Relaxed structures from a DFT study of RuCpEt(CO)2 adsorbed on bare Cu(111)

They can include metastable forms and reference structures, such as a clean host or a free molecule. Learned potentials proposed many of the starting structures, and made any amorphous part.

A slab (C9Cu64H10O2Ru), relaxed in r2SCAN+rVV10 with the first 32 atoms held:
86
Lattice="10.07 0 0 -5.035 8.7209 0 0 0 27" pbc="T T F"
Cu 0 1.454 5
Cu 2.518 1.454 5
Cu 5.035 1.454 5
Cu 7.553 1.454 5
Cu -1.259 3.634 5
Cu 1.259 3.634 5
Cu 3.776 3.634 5
Cu 6.294 3.634 5
Cu -2.518 5.814 5
Cu 0 5.814 5
Cu 2.518 5.814 5
Cu 5.035 5.814 5
Cu -3.776 7.994 5
Cu -1.259 7.994 5
Cu 1.259 7.994 5
Cu 3.776 7.994 5
Cu 1.259 0.727 7.056
Cu 3.776 0.727 7.056
Cu 6.294 0.727 7.056
Cu 8.811 0.727 7.056
Cu 0 2.907 7.056
Cu 2.518 2.907 7.056
Cu 5.035 2.907 7.056
Cu 7.553 2.907 7.056
Cu -1.259 5.087 7.056
Cu 1.259 5.087 7.056
Cu 3.776 5.087 7.056
Cu 6.294 5.087 7.056
Cu -2.518 7.267 7.056
Cu 0 7.267 7.056
Cu 2.518 7.267 7.056
Cu 5.035 7.267 7.056
Cu 2.482 0.022 9.085
Cu 5.002 0.022 9.092
Cu 7.518 0.038 9.112
Cu 10.03 0.037 9.101
Cu 1.207 2.198 9.103
Cu 3.743 2.208 9.084
Cu 6.277 2.196 9.122
Cu 8.767 2.207 9.137
Cu -0.052 4.371 9.113
Cu 2.478 4.381 9.088
Cu 4.998 4.381 9.093
Cu 7.531 4.367 9.122
Cu -1.295 6.559 9.091
Cu 1.224 6.562 9.093
Cu 3.739 6.563 9.088
Cu 6.253 6.556 9.084
Cu 2.482 1.481 11.103
Cu 4.965 1.492 11.107
Cu 1.235 3.66 11.11
Cu 3.721 3.665 11.133
Cu 6.213 3.679 11.124
Cu 2.475 5.837 11.123
Cu 4.98 5.845 11.133
Cu -2.586 5.856 11.105
Cu -0.038 5.86 11.108
Cu -3.817 8.012 11.1
Cu -1.317 8.029 11.111
Cu 1.2 8.009 11.116
Cu 3.746 7.999 11.106
Cu -0.034 1.476 11.182
Cu 7.506 1.476 11.24
Cu -1.306 3.664 11.245
C 7.23 1.017 13.118
C -1.21 4.158 13.155
H 1.242 0.597 13.418
O 6.54 0.21 13.632
H 6.34 3.702 13.63
O -0.949 5.2 13.637
Ru 8.673 2.27 13.723
C 0.584 1.069 14.137
H 1.414 3.131 14.287
C 6.811 3.196 14.484
C 0.689 2.4 14.618
H 4.155 8.175 14.603
C 9.549 0.457 14.787
H 6.157 2.37 14.761
H -2.441 4.976 15.459
C -0.335 2.61 15.59
C 8.98 1.396 15.696
C 6.945 4.15 15.654
H 5.965 4.588 15.876
H -0.496 3.517 16.15
H 8.14 1.218 16.349
H 7.273 3.641 16.564

A slab (C9Cu64H10O2Ru), relaxed in r2SCAN+rVV10 with the first 32 atoms held:
86
Lattice="10.07 0 0 -5.035 8.7209 0 0 0 27" pbc="T T F"
Cu 0 1.454 5
Cu 2.518 1.454 5
Cu 5.035 1.454 5
Cu 7.553 1.454 5
Cu -1.259 3.634 5
Cu 1.259 3.634 5
Cu 3.776 3.634 5
Cu 6.294 3.634 5
Cu -2.518 5.814 5
Cu 0 5.814 5
Cu 2.518 5.814 5
Cu 5.035 5.814 5
Cu -3.776 7.994 5
Cu -1.259 7.994 5
Cu 1.259 7.994 5
Cu 3.776 7.994 5
Cu 1.259 0.727 7.056
Cu 3.776 0.727 7.056
Cu 6.294 0.727 7.056
Cu 8.811 0.727 7.056
Cu 0 2.907 7.056
Cu 2.518 2.907 7.056
Cu 5.035 2.907 7.056
Cu 7.553 2.907 7.056
Cu -1.259 5.087 7.056
Cu 1.259 5.087 7.056
Cu 3.776 5.087 7.056
Cu 6.294 5.087 7.056
Cu -2.518 7.267 7.056
Cu 0 7.267 7.056
Cu 2.518 7.267 7.056
Cu 5.035 7.267 7.056
Cu 2.48 0.019 9.094
Cu 4.998 0.021 9.086
Cu 7.515 0.038 9.103
Cu 10.031 0.02 9.087
Cu 1.218 2.202 9.092
Cu 3.743 2.201 9.093
Cu 6.266 2.211 9.12
Cu 8.763 2.212 9.12
Cu -0.057 4.373 9.115
Cu 2.48 4.383 9.093
Cu 5.016 4.372 9.118
Cu 7.515 4.369 9.131
Cu -1.299 6.562 9.088
Cu 1.22 6.559 9.079
Cu 3.74 6.56 9.078
Cu 6.26 6.561 9.088
Cu -0.038 1.456 11.105
Cu 2.466 1.472 11.126
Cu 4.97 1.454 11.107
Cu 1.225 3.657 11.107
Cu 3.708 3.657 11.112
Cu -2.568 5.883 11.113
Cu -0.053 5.87 11.1
Cu 2.466 5.856 11.102
Cu 4.985 5.87 11.102
Cu -3.826 8.03 11.135
Cu -1.311 8.03 11.136
Cu 1.201 8.014 11.1
Cu 3.731 8.014 11.106
Cu 7.501 1.467 11.182
Cu -1.308 3.662 11.243
Cu 6.237 3.659 11.245
C 5.706 3.718 13.125
C -0.801 3.789 13.14
H 2.245 8.665 13.43
O 0.237 4.047 13.632
H -2.41 5.792 13.606
Ru 7.51 3.059 13.711
O 4.677 3.942 13.651
C 7.393 0.748 14.144
H -0.466 0.994 14.267
C -2.629 5.141 14.464
H 5.284 1.278 14.632
C 8.621 1.29 14.606
H 6.404 5.324 14.743
C 6.339 1.438 14.802
H -0.672 5.278 15.432
C 8.333 2.299 15.574
C -1.724 5.483 15.63
C 6.908 2.391 15.696
H -1.808 6.554 15.849
H -1.008 2.874 16.121
H 6.361 3.052 16.351
H -2.01 4.954 16.543

A slab (C9Cu64H10O2Ru), relaxed in r2SCAN+rVV10 with the first 32 atoms held:
86
Lattice="10.07 0 0 -5.035 8.7209 0 0 0 27" pbc="T T F"
Cu 0 1.454 5
Cu 2.518 1.454 5
Cu 5.035 1.454 5
Cu 7.553 1.454 5
Cu -1.259 3.634 5
Cu 1.259 3.634 5
Cu 3.776 3.634 5
Cu 6.294 3.634 5
Cu -2.518 5.814 5
Cu 0 5.814 5
Cu 2.518 5.814 5
Cu 5.035 5.814 5
Cu -3.776 7.994 5
Cu -1.259 7.994 5
Cu 1.259 7.994 5
Cu 3.776 7.994 5
Cu 1.259 0.727 7.056
Cu 3.776 0.727 7.056
Cu 6.294 0.727 7.056
Cu 8.811 0.727 7.056
Cu 0 2.907 7.056
Cu 2.518 2.907 7.056
Cu 5.035 2.907 7.056
Cu 7.553 2.907 7.056
Cu -1.259 5.087 7.056
Cu 1.259 5.087 7.056
Cu 3.776 5.087 7.056
Cu 6.294 5.087 7.056
Cu -2.518 7.267 7.056
Cu 0 7.267 7.056
Cu 2.518 7.267 7.056
Cu 5.035 7.267 7.056
Cu 2.479 0.027 9.102
Cu 4.998 0.022 9.091
Cu 7.517 0.023 9.094
Cu 10.032 0.022 9.098
Cu 1.224 2.201 9.107
Cu 3.736 2.201 9.103
Cu 6.258 2.204 9.095
Cu 8.774 2.204 9.095
Cu -0.039 4.382 9.095
Cu 2.479 4.383 9.096
Cu 5.001 4.384 9.097
Cu 7.515 4.382 9.099
Cu -1.295 6.56 9.092
Cu 1.221 6.561 9.094
Cu 3.739 6.563 9.1
Cu 6.257 6.56 9.096
Cu -0.059 1.48 11.125
Cu 2.472 1.482 11.15
Cu 5 1.48 11.117
Cu 7.505 1.481 11.13
Cu -1.306 3.662 11.13
Cu 1.207 3.672 11.123
Cu 3.732 3.673 11.111
Cu 6.25 3.662 11.133
Cu -2.562 5.843 11.128
Cu -0.048 5.843 11.132
Cu 2.468 5.845 11.131
Cu 4.988 5.846 11.131
Cu -3.827 8.015 11.12
Cu -1.302 8.013 11.112
Cu 1.213 8.02 11.118
Cu 3.725 8.022 11.132
H 2.808 1.276 13.102
H 0.331 1.242 13.711
H 0.977 8.686 13.694
H 2.246 2.824 13.774
C 2.412 1.771 14.019
H -1.483 7.663 13.98
O 5.364 4.009 14.219
C 1.124 1.108 14.464
H 1.242 0.032 14.612
C 4.848 3.068 14.641
C 0.424 8.614 14.622
C -0.868 8.059 14.778
H 0.756 1.538 15.399
Ru 4.066 1.557 15.375
C 5.916 0.319 15.912
H 6.87 0.775 16.125
C -1.234 8.15 16.149
C 3.111 2.621 16.546
H -2.152 7.793 16.588
C 4.897 0.031 16.849
O 2.518 3.272 17.289
H 4.935 0.232 17.908

A slab (C9Cu64H10O2Ru), relaxed in r2SCAN+rVV10 with the first 32 atoms held:
86
Lattice="10.07 0 0 -5.035 8.7209 0 0 0 27" pbc="T T F"
Cu 0 1.454 5
Cu 2.518 1.454 5
Cu 5.035 1.454 5
Cu 7.553 1.454 5
Cu -1.259 3.634 5
Cu 1.259 3.634 5
Cu 3.776 3.634 5
Cu 6.294 3.634 5
Cu -2.518 5.814 5
Cu 0 5.814 5
Cu 2.518 5.814 5
Cu 5.035 5.814 5
Cu -3.776 7.994 5
Cu -1.259 7.994 5
Cu 1.259 7.994 5
Cu 3.776 7.994 5
Cu 1.259 0.727 7.056
Cu 3.776 0.727 7.056
Cu 6.294 0.727 7.056
Cu 8.811 0.727 7.056
Cu 0 2.907 7.056
Cu 2.518 2.907 7.056
Cu 5.035 2.907 7.056
Cu 7.553 2.907 7.056
Cu -1.259 5.087 7.056
Cu 1.259 5.087 7.056
Cu 3.776 5.087 7.056
Cu 6.294 5.087 7.056
Cu -2.518 7.267 7.056
Cu 0 7.267 7.056
Cu 2.518 7.267 7.056
Cu 5.035 7.267 7.056
Cu 2.476 0.021 9.105
Cu 5 0.023 9.095
Cu 7.514 0.023 9.094
Cu 10.035 0.021 9.106
Cu 1.221 2.202 9.098
Cu 3.74 2.203 9.097
Cu 6.255 2.201 9.094
Cu 8.772 2.202 9.094
Cu -0.037 4.382 9.097
Cu 2.479 4.382 9.099
Cu 4.996 4.38 9.092
Cu 7.515 4.381 9.092
Cu -1.295 6.562 9.097
Cu 1.221 6.563 9.1
Cu 3.737 6.563 9.093
Cu 6.256 6.567 9.102
Cu -0.054 1.494 11.121
Cu 2.473 1.49 11.123
Cu 4.988 1.484 11.129
Cu 7.502 1.484 11.126
Cu -1.307 3.662 11.127
Cu 1.211 3.664 11.134
Cu 3.728 3.662 11.134
Cu 6.244 3.66 11.119
Cu -2.559 5.833 11.118
Cu -0.046 5.838 11.13
Cu 2.47 5.841 11.132
Cu 4.98 5.835 11.111
Cu -1.296 8.022 11.116
Cu 1.213 8.024 11.131
Cu 3.716 8.019 11.119
Cu -3.824 8.022 11.151
H -3.917 7.631 13.1
H -0.438 0.846 13.685
H 7.014 4.299 13.673
H 1.984 0.295 13.805
H 4.707 5.629 13.955
C -3.79 8.241 14.024
O -0.241 7.278 14.275
C 9.992 0.133 14.441
C 6.614 4.682 14.603
H 4.174 8.102 14.565
C -1.303 7.102 14.687
C 5.386 5.37 14.758
H 0.015 0.68 15.383
Ru -2.988 6.789 15.391
C 7.216 4.558 15.897
H -1.915 4.073 16.113
C 5.223 5.697 16.131
H 4.379 6.204 16.57
C -2.756 8.187 16.577
C 6.36 5.18 16.835
O 2.414 0.328 17.329
H 6.532 5.256 17.897

A slab (C9Cu64H10O2Ru), relaxed in rev-vdW-DF2 with the first 32 atoms held:
86
Lattice="10.204 0 0 -5.102 8.8369 0 0 0 27.3591" pbc="T T F"
Cu 0 1.473 5.066
Cu 2.551 1.473 5.066
Cu 5.102 1.473 5.066
Cu 7.653 1.473 5.066
Cu -1.276 3.682 5.066
Cu 1.276 3.682 5.066
Cu 3.826 3.682 5.066
Cu 6.378 3.682 5.066
Cu -2.551 5.891 5.066
Cu 0 5.891 5.066
Cu 2.551 5.891 5.066
Cu 5.102 5.891 5.066
Cu -3.826 8.1 5.066
Cu -1.276 8.1 5.066
Cu 1.276 8.1 5.066
Cu 3.826 8.1 5.066
Cu 1.276 0.737 7.15
Cu 3.826 0.737 7.15
Cu 6.378 0.737 7.15
Cu 8.928 0.737 7.15
Cu 0 2.946 7.15
Cu 2.551 2.946 7.15
Cu 5.102 2.946 7.15
Cu 7.653 2.946 7.15
Cu -1.276 5.155 7.15
Cu 1.276 5.155 7.15
Cu 3.826 5.155 7.15
Cu 6.378 5.155 7.15
Cu -2.551 7.364 7.15
Cu 0 7.364 7.15
Cu 2.552 7.364 7.15
Cu 5.102 7.364 7.15
Cu 2.515 0.023 9.22
Cu 5.069 0.019 9.21
Cu 7.62 0.019 9.213
Cu 10.169 0.019 9.215
Cu 1.244 2.227 9.224
Cu 3.789 2.227 9.221
Cu 6.345 2.23 9.211
Cu 8.894 2.231 9.212
Cu -0.035 4.437 9.216
Cu 2.516 4.438 9.217
Cu 5.07 4.439 9.216
Cu 7.62 4.438 9.217
Cu -1.309 6.644 9.212
Cu 1.241 6.645 9.215
Cu 3.792 6.646 9.22
Cu 6.344 6.644 9.215
Cu -0.053 1.495 11.268
Cu 2.51 1.494 11.294
Cu 5.069 1.496 11.264
Cu 7.611 1.497 11.275
Cu -1.317 3.705 11.281
Cu 1.23 3.711 11.276
Cu 3.787 3.711 11.267
Cu 6.339 3.704 11.277
Cu -2.591 5.914 11.28
Cu -0.043 5.915 11.282
Cu 2.506 5.916 11.281
Cu 5.061 5.915 11.281
Cu -3.872 8.116 11.267
Cu -1.313 8.116 11.262
Cu 1.235 8.123 11.271
Cu 3.78 8.124 11.279
H 2.772 1.296 13.367
H 0.408 0.542 13.943
H 6.185 0.721 13.912
H 1.834 2.583 14.17
H -1.045 7.937 14.204
C 2.279 1.588 14.329
O 4.568 4.469 14.609
C 1.209 0.577 14.709
H -3.496 8.391 14.8
C 5.688 0.485 14.853
C 4.312 3.412 15.015
C -0.527 8.453 15.011
H 0.729 0.835 15.666
Ru 3.946 1.718 15.695
C 6.063 0.966 16.156
H 6.887 1.64 16.373
C -0.866 8.402 16.395
H -1.66 7.808 16.84
C 2.752 2.456 16.911
C 5.17 0.4 17.102
O 2.011 2.906 17.683
H 5.188 0.566 18.176

A slab (C9Cu64H10O2Ru), relaxed in vdW-DF2 with the first 32 atoms held:
86
Lattice="10.6168 0 0 -5.3084 9.1944 0 0 0 28.4661" pbc="T T F"
Cu 0 1.533 5.271
Cu 2.655 1.533 5.271
Cu 5.308 1.533 5.271
Cu 7.963 1.533 5.271
Cu -1.327 3.831 5.271
Cu 1.327 3.831 5.271
Cu 3.981 3.831 5.271
Cu 6.636 3.831 5.271
Cu -2.655 6.13 5.271
Cu 0 6.13 5.271
Cu 2.655 6.13 5.271
Cu 5.308 6.13 5.271
Cu -3.981 8.428 5.271
Cu -1.327 8.428 5.271
Cu 1.327 8.428 5.271
Cu 3.981 8.428 5.271
Cu 1.327 0.766 7.439
Cu 3.981 0.766 7.439
Cu 6.636 0.766 7.439
Cu 9.289 0.766 7.439
Cu 0 3.065 7.439
Cu 2.655 3.065 7.439
Cu 5.308 3.065 7.439
Cu 7.963 3.065 7.439
Cu -1.327 5.363 7.439
Cu 1.327 5.363 7.439
Cu 3.981 5.363 7.439
Cu 6.636 5.363 7.439
Cu -2.655 7.662 7.439
Cu 0 7.662 7.439
Cu 2.655 7.662 7.439
Cu 5.308 7.662 7.439
Cu 2.63 0.015 9.588
Cu 5.287 0.011 9.579
Cu 7.943 0.014 9.585
Cu 10.594 0.013 9.589
Cu 1.305 2.312 9.593
Cu 3.958 2.312 9.588
Cu 6.617 2.315 9.586
Cu 9.269 2.313 9.588
Cu -0.023 4.609 9.588
Cu 2.631 4.612 9.587
Cu 5.289 4.612 9.59
Cu 7.941 4.61 9.593
Cu -1.349 6.904 9.583
Cu 1.305 6.906 9.585
Cu 3.959 6.909 9.59
Cu 6.613 6.907 9.589
Cu -0.024 1.544 11.746
Cu 2.637 1.543 11.743
Cu 5.296 1.541 11.721
Cu 7.944 1.544 11.745
Cu -1.347 3.843 11.749
Cu 1.304 3.848 11.742
Cu 6.615 3.843 11.75
Cu 3.96 3.85 11.729
Cu -2.674 6.143 11.746
Cu -0.021 6.142 11.745
Cu 2.631 6.144 11.747
Cu 5.287 6.146 11.746
Cu -4.004 8.438 11.741
Cu -1.347 8.433 11.723
Cu 1.309 8.44 11.729
Cu 3.959 8.442 11.749
H 3.106 1.399 14.138
H 1.027 8.769 14.528
H 0.697 1.403 14.938
H -1.519 7.989 14.9
H 2.719 2.879 15.019
C 2.83 1.798 15.122
O 6.074 3.711 15.074
C 0.513 8.714 15.476
C 1.525 1.167 15.623
C 5.495 2.829 15.564
H 1.589 0.077 15.684
C -0.829 8.285 15.677
Ru 4.61 1.364 16.373
H 1.246 1.542 16.611
C 1.088 9.002 16.766
H 7.407 0.135 16.948
C -1.112 8.341 17.076
H -2.035 8.051 17.552
C 3.857 2.484 17.698
C 0.089 8.773 17.746
O 3.402 3.152 18.532
H 0.205 8.898 18.811
